Relaxed structures from a DFT study of 2,2,6,6-tetramethyl-3,5-heptanedione (enol) adsorbed on hydroxylated monoclinic ZrO2(-111), with 4.5 bridging OH per nm²

They can include metastable forms and reference structures, such as a clean host or a free molecule. Learned potentials proposed many of the starting structures, and made any amorphous part.

A slab (C11H36O106Zr48), relaxed in r2SCAN+rVV10 with the first 60 atoms held:
201
Lattice="14.6517 0 0 -6.0015 12.1076 0 0 0 34" pbc="T T F"
H 1.131 1.659 5
H 8.457 1.659 5
H -1.87 7.713 5
H 5.456 7.713 5
H 4.787 4.628 5.131
H 12.113 4.628 5.131
H 1.786 10.682 5.131
H 9.112 10.682 5.131
O 1.123 2.537 5.399
O 8.449 2.537 5.399
O -1.877 8.591 5.399
O 5.449 8.591 5.399
O -1.787 4.908 5.664
O 5.539 4.908 5.664
O -4.788 10.962 5.664
O 2.538 10.962 5.664
O 6.414 1.026 6.315
O 13.74 1.026 6.315
O 3.413 7.08 6.315
O 10.739 7.08 6.315
O 4.381 2.537 6.561
O 11.707 2.537 6.561
Zr -0.782 3.188 6.647
Zr 6.544 3.188 6.647
O 0.921 4.54 6.63
O 8.247 4.54 6.63
O 1.38 8.591 6.561
O 8.706 8.591 6.561
Zr -3.783 9.241 6.647
Zr 3.543 9.241 6.647
O -2.079 10.593 6.63
O 5.247 10.593 6.63
Zr 4.558 0.379 7.045
Zr 11.884 0.379 7.045
Zr 1.557 6.433 7.045
Zr 8.883 6.433 7.045
Zr 2.424 2.998 7.1
Zr 9.75 2.998 7.1
Zr -0.577 9.052 7.1
Zr 6.749 9.052 7.1
O 2.529 0.853 7.176
O 9.855 0.853 7.176
O -0.472 6.906 7.176
O 6.854 6.906 7.176
Zr 0.635 0.092 7.404
Zr 7.96 0.092 7.404
Zr -2.366 6.146 7.404
Zr 4.96 6.146 7.404
O 3.163 4.921 7.742
O 10.489 4.921 7.742
O 0.162 10.975 7.742
O 7.488 10.975 7.742
O 0.56 2.258 8.026
O 7.886 2.258 8.026
O -2.441 8.312 8.026
O 4.885 8.312 8.026
O -1.381 4.368 8.24
O 5.945 4.368 8.24
O -4.381 10.422 8.24
O 2.944 10.422 8.24
O 4.794 0.676 8.985
O 12.125 0.679 8.989
O 1.808 6.738 8.992
O 9.131 6.732 8.984
O 2.859 2.845 9.321
O 10.193 2.835 9.318
O -0.133 8.892 9.32
O 7.19 8.901 9.313
O 0.365 0.149 9.545
O 7.698 0.147 9.544
O -2.632 6.2 9.546
O 4.687 6.206 9.545
Zr 10.152 4.99 9.843
Zr -0.185 11.049 9.834
Zr 7.153 11.048 9.845
Zr 2.817 5.011 9.875
O 0.893 4.309 10.011
O 8.227 4.3 10.011
O -2.102 10.362 10.019
O 5.22 10.368 10.011
Zr 0.939 2.163 10.166
Zr 8.263 2.16 10.168
Zr -2.058 8.211 10.169
Zr 5.27 8.209 10.162
Zr -1.095 4.758 10.262
Zr 6.235 4.762 10.253
Zr -4.094 10.817 10.26
Zr 3.246 10.822 10.264
O -1.052 2.613 10.421
O 6.275 2.617 10.408
O -4.05 8.673 10.412
O 3.284 8.684 10.446
Zr 4.344 1.938 10.576
Zr 11.67 1.926 10.59
Zr 1.36 7.954 10.592
Zr 8.677 7.983 10.578
O 6.823 6.762 10.846
O 2.477 0.719 10.883
O 9.801 0.721 10.896
O -0.517 6.766 10.879
O 4.309 4.082 11.101
O 11.631 4.076 11.116
O 1.302 10.14 11.099
O 8.637 10.135 11.111
O 5.399 0.212 11.43
O 12.698 0.189 11.446
O 9.711 6.24 11.436
O 2.369 6.255 11.487
O 8.542 2.543 12.206
O 1.236 2.563 12.194
O -1.79 8.586 12.19
O 5.634 8.629 12.158
O -0.716 4.66 12.395
O 6.607 4.655 12.383
O -3.719 10.718 12.397
O 3.572 10.774 12.466
O 3.999 2.012 12.675
O 11.327 1.994 12.7
O 8.34 8.04 12.68
O 0.977 8.058 12.696
Zr 2.198 0.778 13.027
Zr -0.79 6.814 13.019
Zr 6.574 6.785 12.997
Zr 9.53 0.773 13.052
O 4.63 6.09 13.164
Zr 1.67 9.984 13.223
O 0.316 0.013 13.276
Zr 12.084 3.917 13.334
Zr 4.727 3.95 13.31
O -2.675 6.06 13.274
Zr 9.092 9.961 13.324
O 7.631 0.013 13.411
Zr 5.578 0.512 13.373
Zr 12.935 0.494 13.384
Zr 9.953 6.526 13.377
Zr 2.646 6.616 13.496
O 3.209 8.635 13.731
O -0.313 10.46 13.735
O -1.073 2.384 13.795
O 6.226 2.407 13.815
Zr 7.937 3.729 13.791
Zr 0.638 3.759 13.779
O -4.077 8.429 13.794
Zr -2.379 9.801 13.777
Zr 5.075 9.771 13.763
O 7.124 10.432 13.815
O 2.788 4.398 13.851
O 10.136 4.368 13.877
O 0.762 5.904 14.105
O 8.106 5.854 14.09
O 5.068 11.941 14.136
O -2.271 11.991 14.139
O 5.965 7.952 14.676
O 1.628 2.034 14.767
O 8.955 2.04 14.794
O -1.345 8.084 14.762
O -1.253 4.386 15.037
O 6.019 4.436 15.017
O -4.272 10.43 15.032
H 5.211 7.556 15.148
H 2.387 2.307 15.294
H 9.727 2.362 15.272
H -0.573 8.375 15.262
H -1.268 5.267 15.429
H 6.03 5.307 15.43
H -4.281 11.316 15.414
O 1.902 10.117 15.511
O 3.393 6.919 15.699
H 2.846 9.89 15.749
O 4.44 9.727 15.909
H 1.712 10.987 15.879
H 2.44 4.701 16.215
H 7.032 10.316 16.239
H 0.772 6.619 16.333
H 5.13 11.91 16.794
C 3.343 7.117 16.942
C 4.699 9.259 17.087
C 2.529 4.779 17.299
H 7.394 8.958 17.303
C 7.042 9.991 17.279
C 0.969 6.746 17.398
H 3.506 4.38 17.583
C 4.12 8.107 17.61
H 0.855 7.8 17.664
H 1.756 4.167 17.77
C 2.381 6.237 17.751
H 7.75 10.611 17.833
C 5.182 11.581 17.832
C 5.647 10.119 17.92
H 0.226 6.171 17.957
H 4.194 11.705 18.286
H 11.884 0.113 18.372
H 4.239 7.966 18.67
C 2.576 6.323 19.263
C 5.734 9.699 19.386
H 6.117 8.683 19.495
H 3.58 6.011 19.561
H 2.397 7.331 19.642
H 1.863 5.656 19.751
H 4.764 9.763 19.885
H 6.421 10.368 19.908

A slab (C11H36O106Zr48), relaxed in r2SCAN+rVV10 with the first 60 atoms held:
201
Lattice="14.6517 0 0 -6.0015 12.1076 0 0 0 34" pbc="T T F"
H 1.131 1.659 5
H 8.457 1.659 5
H -1.87 7.713 5
H 5.456 7.713 5
H 4.787 4.628 5.131
H 12.113 4.628 5.131
H 1.786 10.682 5.131
H 9.112 10.682 5.131
O 1.123 2.537 5.399
O 8.449 2.537 5.399
O -1.877 8.591 5.399
O 5.449 8.591 5.399
O -1.787 4.908 5.664
O 5.539 4.908 5.664
O -4.788 10.962 5.664
O 2.538 10.962 5.664
O 6.414 1.026 6.315
O 13.74 1.026 6.315
O 3.413 7.08 6.315
O 10.739 7.08 6.315
O 4.381 2.537 6.561
O 11.707 2.537 6.561
Zr -0.782 3.188 6.647
Zr 6.544 3.188 6.647
O 0.921 4.54 6.63
O 8.247 4.54 6.63
O 1.38 8.591 6.561
O 8.706 8.591 6.561
Zr -3.783 9.241 6.647
Zr 3.543 9.241 6.647
O -2.079 10.593 6.63
O 5.247 10.593 6.63
Zr 4.558 0.379 7.045
Zr 11.884 0.379 7.045
Zr 1.557 6.433 7.045
Zr 8.883 6.433 7.045
Zr 2.424 2.998 7.1
Zr 9.75 2.998 7.1
Zr -0.577 9.052 7.1
Zr 6.749 9.052 7.1
O 2.529 0.853 7.176
O 9.855 0.853 7.176
O -0.472 6.906 7.176
O 6.854 6.906 7.176
Zr 0.635 0.092 7.404
Zr 7.96 0.092 7.404
Zr -2.366 6.146 7.404
Zr 4.96 6.146 7.404
O 3.163 4.921 7.742
O 10.489 4.921 7.742
O 0.162 10.975 7.742
O 7.488 10.975 7.742
O 0.56 2.258 8.026
O 7.886 2.258 8.026
O -2.441 8.312 8.026
O 4.885 8.312 8.026
O -1.381 4.368 8.24
O 5.945 4.368 8.24
O -4.381 10.422 8.24
O 2.944 10.422 8.24
O 4.805 0.685 8.984
O 12.136 0.681 8.985
O 1.803 6.741 8.982
O 9.126 6.734 8.992
O 2.861 2.841 9.31
O 10.192 2.847 9.321
O -0.138 8.895 9.314
O 7.196 8.89 9.322
O 0.371 0.149 9.546
O 7.692 0.152 9.547
O -2.632 6.205 9.545
O 4.695 6.205 9.546
Zr 2.822 4.996 9.839
Zr 7.152 11.042 9.842
Zr -0.175 11.051 9.843
Zr 10.149 5 9.852
O 0.894 4.308 10
O 8.223 4.306 10.021
O -2.103 10.363 9.998
O 5.223 10.359 9.994
Zr 0.939 2.165 10.166
Zr 8.269 2.166 10.186
Zr -2.062 8.218 10.166
Zr 5.266 8.214 10.168
Zr -1.091 4.767 10.26
Zr 6.234 4.758 10.271
Zr -4.088 10.821 10.258
Zr 3.236 10.816 10.253
O -1.045 2.619 10.425
O 6.278 2.613 10.43
O -4.047 8.675 10.423
O 3.279 8.666 10.425
Zr 4.347 1.935 10.574
Zr 11.679 1.932 10.575
Zr 1.344 7.987 10.577
Zr 8.681 7.978 10.596
O 2.485 0.728 10.88
O 9.819 0.717 10.859
O -0.524 6.778 10.884
O 6.813 6.763 10.887
O 4.3 4.083 11.091
O 11.637 4.085 11.111
O 1.307 10.133 11.101
O 8.64 10.135 11.117
O 5.36 0.19 11.438
O 12.704 0.181 11.436
O 2.341 6.242 11.431
O 9.714 6.251 11.455
O 1.25 2.573 12.194
O 8.563 2.553 12.22
O -1.753 8.628 12.192
O 5.59 8.636 12.188
O 6.602 4.633 12.421
O -0.716 4.665 12.396
O -3.696 10.727 12.387
O 3.621 10.701 12.383
O 4.029 2.015 12.684
O 11.348 1.992 12.675
O 1.009 8.066 12.689
O 8.339 8.055 12.703
Zr 9.571 0.739 12.997
Zr 2.23 0.778 13.015
Zr -0.791 6.826 13.021
Zr 6.542 6.798 13.014
O 0.337 0.025 13.238
O 7.643 0.015 13.182
O 4.621 6.098 13.159
Zr 4.73 3.947 13.317
Zr 12.074 3.921 13.322
O -2.679 6.077 13.263
Zr 1.751 9.99 13.316
Zr 9.091 9.985 13.315
Zr 5.636 0.509 13.373
Zr 12.961 0.484 13.371
Zr 9.943 6.547 13.411
Zr 2.603 6.559 13.365
O -1.068 2.385 13.801
Zr 0.621 3.75 13.782
O -4.069 8.459 13.812
O 3.252 8.45 13.813
Zr -2.357 9.819 13.774
Zr 4.961 9.781 13.774
O 6.243 2.408 13.899
Zr 7.959 3.703 13.864
O 2.774 4.414 13.86
O 10.128 4.377 13.862
O 7.153 10.434 13.893
O -0.2 10.462 13.879
O 0.744 5.909 14.119
O 8.067 5.877 14.082
O 5.112 11.922 14.095
O -2.223 11.973 14.11
O 9.006 1.878 14.701
O 1.649 2.024 14.763
O 5.948 8.041 14.762
O -1.358 8.089 14.763
O -1.29 4.388 15.033
O -4.235 10.488 15.017
O 3.027 10.484 15.016
O 5.83 4.51 15.052
H 2.418 2.328 15.258
H 6.725 8.334 15.252
H -0.586 8.381 15.26
H 9.635 2.14 15.377
H -1.314 5.274 15.414
H 5.759 5.419 15.368
H -4.23 11.382 15.379
H 3.013 11.377 15.382
H 9.559 5.158 15.892
H 8.781 8.605 15.929
O 8.461 3.977 16.174
O 9.931 6.053 16.163
H 6.22 2.413 16.327
H -3.391 8.101 16.364
H 7.637 1.61 16.996
C 8.646 8.727 17.005
H 8.87 9.768 17.238
C 6.73 2.16 17.255
C 7.98 4.339 17.283
C 9.294 6.41 17.267
H 7.611 8.509 17.279
C -3.587 8.158 17.432
H 5.206 4.417 17.486
C 9.615 7.795 17.764
H -3.392 9.181 17.758
H 6.088 1.508 17.852
C 8.37 5.58 17.855
H -2.894 7.489 17.948
C 7.046 3.418 18.057
C 5.738 4.148 18.399
H 7.928 5.886 18.788
H 5.105 3.479 18.985
H 5.906 5.05 18.99
H 8.725 2.535 19.143
C 9.374 7.94 19.267
C 7.775 3.029 19.358
H 8.324 7.81 19.535
H 9.665 8.946 19.573
H 9.972 7.226 19.837
H 7.149 2.331 19.918
H 7.973 3.894 19.993

A slab (C11H36O106Zr48), relaxed in r2SCAN+rVV10 with the first 60 atoms held:
201
Lattice="14.6517 0 0 -6.0015 12.1076 0 0 0 34" pbc="T T F"
H 1.131 1.659 5
H 8.457 1.659 5
H -1.87 7.713 5
H 5.456 7.713 5
H 4.787 4.628 5.131
H 12.113 4.628 5.131
H 1.786 10.682 5.131
H 9.112 10.682 5.131
O 1.123 2.537 5.399
O 8.449 2.537 5.399
O -1.877 8.591 5.399
O 5.449 8.591 5.399
O -1.787 4.908 5.664
O 5.539 4.908 5.664
O -4.788 10.962 5.664
O 2.538 10.962 5.664
O 6.414 1.026 6.315
O 13.74 1.026 6.315
O 3.413 7.08 6.315
O 10.739 7.08 6.315
O 4.381 2.537 6.561
O 11.707 2.537 6.561
Zr -0.782 3.188 6.647
Zr 6.544 3.188 6.647
O 0.921 4.54 6.63
O 8.247 4.54 6.63
O 1.38 8.591 6.561
O 8.706 8.591 6.561
Zr -3.783 9.241 6.647
Zr 3.543 9.241 6.647
O -2.079 10.593 6.63
O 5.247 10.593 6.63
Zr 4.558 0.379 7.045
Zr 11.884 0.379 7.045
Zr 1.557 6.433 7.045
Zr 8.883 6.433 7.045
Zr 2.424 2.998 7.1
Zr 9.75 2.998 7.1
Zr -0.577 9.052 7.1
Zr 6.749 9.052 7.1
O 2.529 0.853 7.176
O 9.855 0.853 7.176
O -0.472 6.906 7.176
O 6.854 6.906 7.176
Zr 0.635 0.092 7.404
Zr 7.96 0.092 7.404
Zr -2.366 6.146 7.404
Zr 4.96 6.146 7.404
O 3.163 4.921 7.742
O 10.489 4.921 7.742
O 0.162 10.975 7.742
O 7.488 10.975 7.742
O 0.56 2.258 8.026
O 7.886 2.258 8.026
O -2.441 8.312 8.026
O 4.885 8.312 8.026
O -1.381 4.368 8.24
O 5.945 4.368 8.24
O -4.381 10.422 8.24
O 2.944 10.422 8.24
O 4.792 0.687 8.978
O 12.115 0.671 8.999
O 1.808 6.742 8.987
O 9.132 6.727 8.984
O 10.196 2.823 9.332
O 2.858 2.85 9.314
O -0.149 8.885 9.304
O 7.189 8.903 9.315
O 0.365 0.151 9.545
O 7.701 0.153 9.543
O -2.629 6.197 9.549
O 4.691 6.206 9.54
Zr 10.157 4.982 9.845
Zr -0.181 11.049 9.839
Zr 2.82 5.005 9.851
Zr 7.144 11.051 9.85
O 0.894 4.312 10.009
O 8.234 4.299 10.011
O -2.1 10.363 10.03
O 5.216 10.358 10.05
Zr 0.936 2.165 10.166
Zr 8.266 2.152 10.17
Zr 6.241 4.76 10.245
Zr -2.059 8.209 10.167
Zr 5.27 8.208 10.155
Zr -1.092 4.761 10.265
Zr -4.091 10.823 10.256
Zr 3.215 10.799 10.289
O -1.054 2.614 10.423
O 6.279 2.626 10.4
O -4.052 8.678 10.404
O 3.285 8.664 10.443
Zr 4.348 1.947 10.569
Zr 11.673 1.914 10.615
Zr 1.344 7.991 10.578
Zr 8.685 7.985 10.571
O 6.828 6.759 10.841
O 2.477 0.729 10.881
O 9.796 0.688 10.924
O -0.505 6.77 10.883
O 4.312 4.095 11.101
O 11.634 4.072 11.129
O 1.286 10.133 11.063
O 8.637 10.141 11.111
O 5.4 0.246 11.409
O 9.725 6.24 11.432
O 12.722 0.191 11.464
O 2.381 6.255 11.458
O 8.537 2.532 12.204
O 1.242 2.579 12.192
O -1.815 8.552 12.186
O 5.607 8.589 12.177
O -0.714 4.669 12.4
O 6.618 4.652 12.38
O -3.717 10.73 12.393
O 3.517 10.685 12.508
O 4.001 2.026 12.673
O 11.327 1.983 12.723
O 8.344 8.039 12.666
O 1.029 8.06 12.688
Zr 2.202 0.792 13.023
Zr -0.787 6.829 13.026
Zr 6.593 6.768 12.981
Zr 9.494 0.742 13.055
O 4.654 6.101 13.221
O 0.323 0.02 13.297
Zr 4.751 3.949 13.315
Zr 12.095 3.908 13.338
O -2.657 6.057 13.32
Zr 9.093 9.965 13.314
O 7.614 0.001 13.426
Zr 5.568 0.512 13.355
Zr 12.945 0.488 13.413
Zr 9.969 6.522 13.373
Zr 2.639 6.592 13.399
Zr 1.657 9.95 13.409
O -0.39 10.482 13.585
O -1.059 2.385 13.79
O 6.234 2.414 13.811
Zr 7.949 3.722 13.794
Zr 0.644 3.774 13.783
O -4.085 8.423 13.794
Zr 5.042 9.713 13.764
Zr -2.381 9.811 13.767
O 2.805 4.431 13.874
O 10.143 4.363 13.875
O 3.289 8.52 13.919
O 7.141 10.418 13.852
O 0.776 5.917 14.109
O 8.12 5.862 14.097
O 5.041 11.889 14.072
O -2.284 12.021 14.157
O 6.097 7.955 14.706
O 8.973 2.043 14.784
O 1.646 2.064 14.763
O -1.284 8.135 14.75
O -1.225 4.37 15.05
O 6.041 4.441 15.017
O -4.254 10.419 15.029
H 9.757 2.38 15.232
H 6.85 8.278 15.21
H -0.474 8.443 15.184
H 2.42 2.337 15.266
H -1.231 5.254 15.436
H 6.036 5.332 15.388
O 1.529 9.848 15.432
H -4.244 11.312 15.392
H 0.905 10.45 15.847
H 5.69 11.755 15.75
O 4.925 10.073 16.014
O 12.39 0.194 16.203
H 4.28 7.412 16.198
H 0.326 0.727 16.356
H 2.917 8.459 16.603
H 13.238 2.402 17.001
C 3.708 7.837 17.024
C 5.221 9.84 17.21
C 0.391 0.387 17.39
H -5.301 11.448 17.41
C 6.683 11.837 17.408
H 3.26 7.023 17.6
H 6.372 7.382 17.611
H 1.159 0.985 17.887
C 4.623 8.642 17.942
C 6.117 10.697 17.92
C 13.283 2.057 18.033
C 13.703 0.58 18.125
C 5.765 7.742 18.445
H 12.308 2.217 18.501
H -0.635 2.667 18.563
H 2.998 9.817 18.788
H 5.333 6.872 18.943
H 6.37 10.431 18.933
C 3.807 9.172 19.134
H 6.418 8.248 19.157
C 13.866 0.177 19.588
H 3.365 8.325 19.663
H 8.236 11.264 19.69
H 4.42 9.732 19.842
H 12.928 0.267 20.14
H -0.056 0.84 20.057

A slab (C11H36O106Zr48), relaxed in r2SCAN+rVV10 with the first 60 atoms held:
201
Lattice="14.6517 0 0 -6.0015 12.1076 0 0 0 34" pbc="T T F"
H 1.131 1.659 5
H 8.457 1.659 5
H -1.87 7.713 5
H 5.456 7.713 5
H 4.787 4.628 5.131
H 12.113 4.628 5.131
H 1.786 10.682 5.131
H 9.112 10.682 5.131
O 1.123 2.537 5.399
O 8.449 2.537 5.399
O -1.877 8.591 5.399
O 5.449 8.591 5.399
O -1.787 4.908 5.664
O 5.539 4.908 5.664
O -4.788 10.962 5.664
O 2.538 10.962 5.664
O 6.414 1.026 6.315
O 13.74 1.026 6.315
O 3.413 7.08 6.315
O 10.739 7.08 6.315
O 4.381 2.537 6.561
O 11.707 2.537 6.561
Zr -0.782 3.188 6.647
Zr 6.544 3.188 6.647
O 0.921 4.54 6.63
O 8.247 4.54 6.63
O 1.38 8.591 6.561
O 8.706 8.591 6.561
Zr -3.783 9.241 6.647
Zr 3.543 9.241 6.647
O -2.079 10.593 6.63
O 5.247 10.593 6.63
Zr 4.558 0.379 7.045
Zr 11.884 0.379 7.045
Zr 1.557 6.433 7.045
Zr 8.883 6.433 7.045
Zr 2.424 2.998 7.1
Zr 9.75 2.998 7.1
Zr -0.577 9.052 7.1
Zr 6.749 9.052 7.1
O 2.529 0.853 7.176
O 9.855 0.853 7.176
O -0.472 6.906 7.176
O 6.854 6.906 7.176
Zr 0.635 0.092 7.404
Zr 7.96 0.092 7.404
Zr -2.366 6.146 7.404
Zr 4.96 6.146 7.404
O 3.163 4.921 7.742
O 10.489 4.921 7.742
O 0.162 10.975 7.742
O 7.488 10.975 7.742
O 0.56 2.258 8.026
O 7.886 2.258 8.026
O -2.441 8.312 8.026
O 4.885 8.312 8.026
O -1.381 4.368 8.24
O 5.945 4.368 8.24
O -4.381 10.422 8.24
O 2.944 10.422 8.24
O 4.807 0.674 8.984
O 12.135 0.688 8.988
O 1.789 6.725 8.999
O 9.118 6.741 8.978
O 2.864 2.849 9.315
O 10.178 2.831 9.304
O -0.13 8.876 9.332
O 7.184 8.904 9.314
O 7.698 0.143 9.549
O 0.366 0.152 9.54
O -2.625 6.206 9.543
O 4.69 6.205 9.544
Zr 10.146 4.995 9.839
Zr -0.169 11.035 9.845
Zr 2.819 4.997 9.85
Zr 7.145 11.059 9.851
O 8.226 4.309 10.029
O -2.092 10.352 10.011
O 5.219 10.366 10.009
O 0.891 4.304 10.05
Zr 0.946 2.154 10.155
Zr 8.268 2.155 10.167
Zr -2.06 8.206 10.171
Zr 5.262 8.219 10.166
Zr -4.086 10.814 10.245
Zr -1.11 4.745 10.289
Zr 6.236 4.769 10.256
Zr 3.233 10.815 10.265
O -1.04 2.61 10.443
O 6.275 2.624 10.405
O -4.047 8.68 10.4
O 3.271 8.668 10.423
Zr 4.36 1.932 10.571
Zr 11.671 1.937 10.578
Zr 1.347 7.968 10.615
Zr 8.674 8 10.569
O 2.503 0.706 10.841
O 9.822 0.717 10.883
O -0.53 6.741 10.925
O 6.802 6.783 10.881
O 4.312 4.087 11.111
O 11.613 4.079 11.063
O 1.308 10.125 11.129
O 8.637 10.148 11.101
O 5.4 0.186 11.432
O 9.725 6.299 11.409
O 12.708 0.202 11.458
O 2.396 6.245 11.464
O 1.282 2.535 12.177
O 8.513 2.499 12.186
O -1.788 8.586 12.204
O 5.568 8.633 12.192
O 6.61 4.676 12.393
O -3.708 10.706 12.38
O 3.612 10.723 12.4
O -0.807 4.631 12.508
O 4.019 1.985 12.666
O 11.357 2.007 12.689
O 1.001 8.036 12.723
O 8.326 8.08 12.673
Zr 2.268 0.714 12.98
Zr 9.541 0.776 13.026
Zr 6.527 6.846 13.023
Zr -0.832 6.795 13.055
O 0.329 0.047 13.221
O 7.67 0.003 13.318
Zr 4.769 3.911 13.314
O 4.649 6.074 13.299
Zr 1.769 9.963 13.338
Zr 9.077 10.003 13.315
Zr 5.644 0.468 13.372
Zr 12.966 0.538 13.399
Zr 11.984 3.897 13.411
O -2.712 6.055 13.425
Zr 2.619 6.542 13.414
Zr 9.894 6.565 13.355
O 9.938 4.428 13.587
O 6.242 2.369 13.793
Zr 0.719 3.659 13.764
Zr 7.947 3.757 13.767
O 3.267 8.44 13.79
O -4.092 8.468 13.811
Zr -2.377 9.776 13.794
Zr 4.97 9.828 13.782
O -1.034 2.466 13.922
O 2.817 4.363 13.851
O -0.182 10.417 13.875
O 7.131 10.485 13.874
O 0.717 5.834 14.071
O -2.205 11.915 14.097
O 5.102 11.971 14.109
O 8.043 5.967 14.157
O 1.774 1.9 14.705
O 9.042 2.08 14.75
O -1.353 8.096 14.784
O 5.972 8.119 14.763
O 6.075 4.364 15.029
O 3.101 10.425 15.049
O -4.285 10.495 15.017
H 2.527 2.223 15.209
H 9.851 2.388 15.185
H -0.568 8.434 15.231
H 6.746 8.392 15.266
O 11.862 3.799 15.434
H 6.086 5.255 15.393
H 3.094 11.309 15.435
H -4.29 11.386 15.388
H 1.379 5.695 15.749
H 11.241 4.403 15.848
O 0.614 4.024 16.016
H -0.034 1.366 16.203
O 2.081 6.245 16.194
H 4.683 6.76 16.35
H 13.258 2.415 16.613
C -0.603 1.791 17.031
H 2.952 8.452 16.961
C 0.914 3.793 17.212
H 5.043 5.382 17.422
C 2.378 5.787 17.4
C 4.74 6.431 17.388
H 13.602 0.979 17.61
H 2.061 1.33 17.609
C 0.317 2.596 17.946
C 1.812 4.65 17.919
H 5.509 7.031 17.883
C 2.988 8.12 17.998
C 3.397 6.642 18.112
C 1.459 1.694 18.445
H 2.011 8.293 18.457
H 3.723 8.732 18.524
H -1.302 3.775 18.799
H 1.028 0.826 18.948
H 2.066 4.388 18.932
C -0.493 3.126 19.141
H 2.119 2.2 19.151
C 3.549 6.257 19.582
H -0.937 2.281 19.671
H 3.917 5.236 19.7
H 0.123 3.684 19.848
H 4.277 6.924 20.047
H 2.607 6.357 20.125

A slab (H16O104Zr48), relaxed in r2SCAN+rVV10 with the first 60 atoms held:
168
Lattice="14.6517 0 0 -6.0015 12.1076 0 0 0 27" pbc="T T F"
H 1.131 1.659 5
H 8.457 1.659 5
H -1.87 7.713 5
H 5.456 7.713 5
H 4.787 4.628 5.131
H 12.113 4.628 5.131
H 1.786 10.682 5.131
H 9.112 10.682 5.131
O 1.123 2.537 5.399
O 8.449 2.537 5.399
O -1.877 8.591 5.399
O 5.449 8.591 5.399
O -1.787 4.908 5.664
O 5.539 4.908 5.664
O -4.788 10.962 5.664
O 2.538 10.962 5.664
O 6.414 1.026 6.315
O 13.74 1.026 6.315
O 3.413 7.08 6.315
O 10.739 7.08 6.315
O 4.381 2.537 6.561
O 11.707 2.537 6.561
Zr -0.782 3.188 6.647
Zr 6.544 3.188 6.647
O 0.921 4.54 6.63
O 8.247 4.54 6.63
O 1.38 8.591 6.561
O 8.706 8.591 6.561
Zr -3.783 9.241 6.647
Zr 3.543 9.241 6.647
O -2.079 10.593 6.63
O 5.247 10.593 6.63
Zr 4.558 0.379 7.045
Zr 11.884 0.379 7.045
Zr 1.557 6.433 7.045
Zr 8.883 6.433 7.045
Zr 2.424 2.998 7.1
Zr 9.75 2.998 7.1
Zr -0.577 9.052 7.1
Zr 6.749 9.052 7.1
O 2.529 0.853 7.176
O 9.855 0.853 7.176
O -0.472 6.906 7.176
O 6.854 6.906 7.176
Zr 0.635 0.092 7.404
Zr 7.96 0.092 7.404
Zr -2.366 6.146 7.404
Zr 4.96 6.146 7.404
O 3.163 4.921 7.742
O 10.489 4.921 7.742
O 0.162 10.975 7.742
O 7.488 10.975 7.742
O 0.56 2.258 8.026
O 7.886 2.258 8.026
O -2.441 8.312 8.026
O 4.885 8.312 8.026
O -1.381 4.368 8.24
O 5.945 4.368 8.24
O -4.381 10.422 8.24
O 2.944 10.422 8.24
O 4.801 0.681 8.988
O 12.128 0.683 8.984
O 1.801 6.733 8.988
O 9.126 6.735 8.988
O 2.868 2.84 9.32
O 10.189 2.843 9.317
O -0.135 8.895 9.317
O 7.191 8.893 9.317
O 0.368 0.15 9.546
O 7.692 0.15 9.546
O -2.632 6.205 9.545
O 4.695 6.203 9.546
Zr 2.826 4.992 9.843
Zr 10.15 4.995 9.844
Zr -0.176 11.046 9.843
Zr 7.15 11.047 9.843
O 0.9 4.307 10.01
O 8.221 4.307 10.011
O -2.104 10.359 10.008
O 5.223 10.362 10.006
Zr 0.939 2.162 10.171
Zr 8.264 2.162 10.169
Zr -2.062 8.216 10.17
Zr 5.266 8.217 10.168
Zr -1.09 4.766 10.261
Zr 6.235 4.764 10.264
Zr -4.094 10.816 10.264
Zr 3.234 10.818 10.261
O -1.048 2.619 10.42
O 6.275 2.618 10.425
O -4.049 8.668 10.422
O 3.278 8.672 10.422
Zr 4.347 1.929 10.589
Zr 11.674 1.935 10.579
Zr 1.349 7.987 10.583
Zr 8.673 7.985 10.586
O 2.481 0.717 10.886
O 9.807 0.719 10.882
O -0.517 6.775 10.882
O 6.806 6.773 10.888
O 4.307 4.086 11.121
O 11.636 4.086 11.106
O 1.309 10.136 11.111
O 8.632 10.134 11.11
O 5.37 0.186 11.439
O 12.699 0.197 11.432
O 2.388 6.246 11.438
O 9.695 6.243 11.442
O 1.237 2.557 12.197
O 8.569 2.563 12.193
O -1.756 8.619 12.196
O 5.574 8.616 12.189
O -0.709 4.664 12.394
O 6.598 4.672 12.402
O -3.723 10.712 12.398
O 3.616 10.712 12.396
O 4.003 1.999 12.692
O 11.335 2.008 12.681
O 1.012 8.054 12.686
O 8.333 8.054 12.692
Zr 2.216 0.759 13.026
Zr 9.545 0.768 13.022
Zr -0.781 6.819 13.023
Zr 6.55 6.83 13.03
O 7.652 0.013 13.247
O -2.678 6.073 13.24
O 0.319 0.015 13.265
Zr 4.761 3.918 13.333
Zr 12.081 3.928 13.324
O 4.657 6.066 13.339
Zr 1.759 9.975 13.333
Zr 9.07 9.977 13.338
Zr 5.622 0.478 13.376
Zr 12.942 0.495 13.369
Zr 2.615 6.534 13.377
Zr 9.945 6.541 13.382
O -1.072 2.391 13.795
O 6.254 2.379 13.776
Zr 0.628 3.736 13.787
Zr 7.96 3.737 13.787
O -4.071 8.439 13.793
O 3.249 8.428 13.823
Zr -2.378 9.788 13.788
Zr 4.971 9.813 13.776
O 7.094 10.443 13.803
O 2.793 4.38 13.866
O 10.127 4.388 13.872
O -0.197 10.436 13.875
O 0.763 5.896 14.117
O 8.086 5.883 14.107
O -2.239 11.941 14.112
O 5.086 11.972 14.12
O 1.635 2.009 14.766
O 8.961 2.012 14.762
O -1.366 8.062 14.763
O 5.93 8.098 14.769
O 6.097 4.344 15.049
O -1.276 4.396 15.026
O -4.277 10.441 15.029
O 3.065 10.449 15.029
H 2.391 2.291 15.292
H 9.712 2.282 15.3
H 5.258 7.605 15.253
H -0.612 8.346 15.29
H -1.287 5.272 15.427
H -4.29 11.316 15.434
H 3.058 11.327 15.427
H 6.144 5.213 15.459
